Relaxed structures: I-42m Cu2CdSnTe4(001) on F-43m ScNiSb(100)

1 cell of Cu2CdSnTe4(001) on 2 of ScNiSb(100), with [100] along [001]; the film is strained by −2.4% and −2.4% in the plane and +3.2% along its normal. The learned potential PET-MAD placed the film on the substrate, for up to three pairs of terminations. DFT then relaxed up to 6 Å on each side of the interface, with the rest of the substrate held and the rest of the film rigid, and the same atoms of each slab alone.

The interface (4 Cd, 8 Cu, 16 Ni, 16 Sb, 16 Sc, 4 Sn and 16 Te atoms), relaxed in r2SCAN+rVV10:
80
Lattice="4.2891 4.2891 0 -4.2891 4.2891 0 0 0 61.44" pbc="T T F"
Ni 0.002 6.431 6.702
Sb -0.002 0.063 7.817
Sb -0.002 4.222 7.822
Sc -2.136 2.144 7.947
Sc 2.133 2.144 7.947
Ni -2.144 4.288 9.433
Ni 2.146 4.287 9.432
Sb -2.142 2.142 10.934
Sb 2.139 2.143 10.934
Sc 0 4.291 10.902
Sc 0.001 8.575 10.902
Ni 0 2.145 12.419
Ni 0 6.434 12.419
Sb 0 0 13.935
Sc -2.145 2.145 13.935
Sc 2.145 2.145 13.935
Sb 0 4.289 13.935
Ni -2.145 4.289 15.452
Ni 2.145 4.289 15.452
Sc 0 0 16.968
Sb -2.145 2.145 16.968
Sb 2.145 2.145 16.968
Sc 0 4.289 16.968
Ni 0 2.145 18.485
Ni 0 6.434 18.485
Sb 0 0 20.001
Sc -2.145 2.145 20.001
Sc 2.145 2.145 20.001
Sb 0 4.289 20.001
Ni -2.145 4.289 21.518
Ni 2.145 4.289 21.518
Sc 0 0 23.034
Sb -2.145 2.145 23.034
Sb 2.145 2.145 23.034
Sc 0 4.289 23.034
Ni 0 2.145 24.55
Ni 0 6.434 24.55
Sb 0.001 0.001 26.047
Sb -0.001 4.29 26.047
Sc -2.144 2.146 26.07
Sc 2.145 2.144 26.07
Ni -2.144 4.29 27.566
Ni 2.145 4.29 27.558
Sc -0.012 0.014 29.056
Sb -2.134 2.149 29.112
Sb 2.136 2.143 29.113
Sc 0.013 4.279 29.056
Ni 0.001 2.146 30.519
Cu 0.002 6.435 30.698
Te -0.102 4.197 32.022
Te -4.178 4.384 32.022
Sn 2.151 4.296 33.788
Cd -2.139 4.298 33.963
Te 2.154 2.192 35.667
Te 2.151 6.401 35.666
Cu 0.008 6.441 37.047
Cu 0.006 2.152 37.05
Te -4.262 4.293 38.436
Te 0.004 4.3 38.436
Sn -2.129 4.292 40.235
Cd 2.16 4.294 40.235
Te -2.136 2.158 42.035
Te -2.137 6.426 42.033
Cu 0.008 2.151 43.42
Cu 0.006 6.441 43.424
Te 0.004 0.011 44.81
Te 0.027 4.293 44.81
Cd -2.129 4.294 46.609
Sn 2.16 4.292 46.609
Te -2.137 2.137 48.406
Te 2.153 2.158 48.409
Cu 0.006 2.152 49.798
Cu 0.008 6.441 49.794
Te 0.003 0.015 51.176
Te 0.022 4.288 51.176
Sn -2.135 4.285 52.946
Cd 2.156 4.289 53.04
Cu 0.013 2.144 54.753
Te -1.866 6.359 54.77
Te 1.892 6.504 54.775

The strained slab of I-42m Cu2CdSnTe4(001) alone (4 Cd, 8 Cu, 4 Sn and 16 Te atoms), relaxed in r2SCAN+rVV10:
32
Lattice="4.2891 4.2891 0 -4.2891 4.2891 0 0 0 35.84" pbc="T T F"
Te -0.047 0.27 6.568
Te 0.086 4.042 6.568
Cu 0.02 6.446 6.579
Cd -2.125 4.295 8.314
Sn 2.164 4.294 8.409
Te -2.14 2.163 10.169
Te -2.121 6.426 10.17
Cu 0.012 2.15 11.547
Cu 0.014 6.438 11.544
Te -4.257 4.291 12.933
Te 0.01 4.297 12.933
Sn -2.124 4.29 14.733
Cd 2.166 4.291 14.732
Te -2.131 2.156 16.533
Te -2.132 6.424 16.53
Cu 0.014 2.149 17.918
Cu 0.012 6.439 17.921
Te -4.279 4.297 19.307
Te 0.032 4.291 19.307
Cd -2.124 4.291 21.106
Sn 2.166 4.29 21.106
Te -2.132 2.135 22.904
Te -2.131 6.445 22.906
Cu 0.012 2.15 24.295
Cu 0.014 6.438 24.291
Te 0.008 0.013 25.673
Te 0.027 4.286 25.673
Sn -2.129 4.282 27.443
Cd 2.162 4.286 27.537
Cu 0.019 2.141 29.251
Te -1.86 6.356 29.267
Te 1.897 6.501 29.273
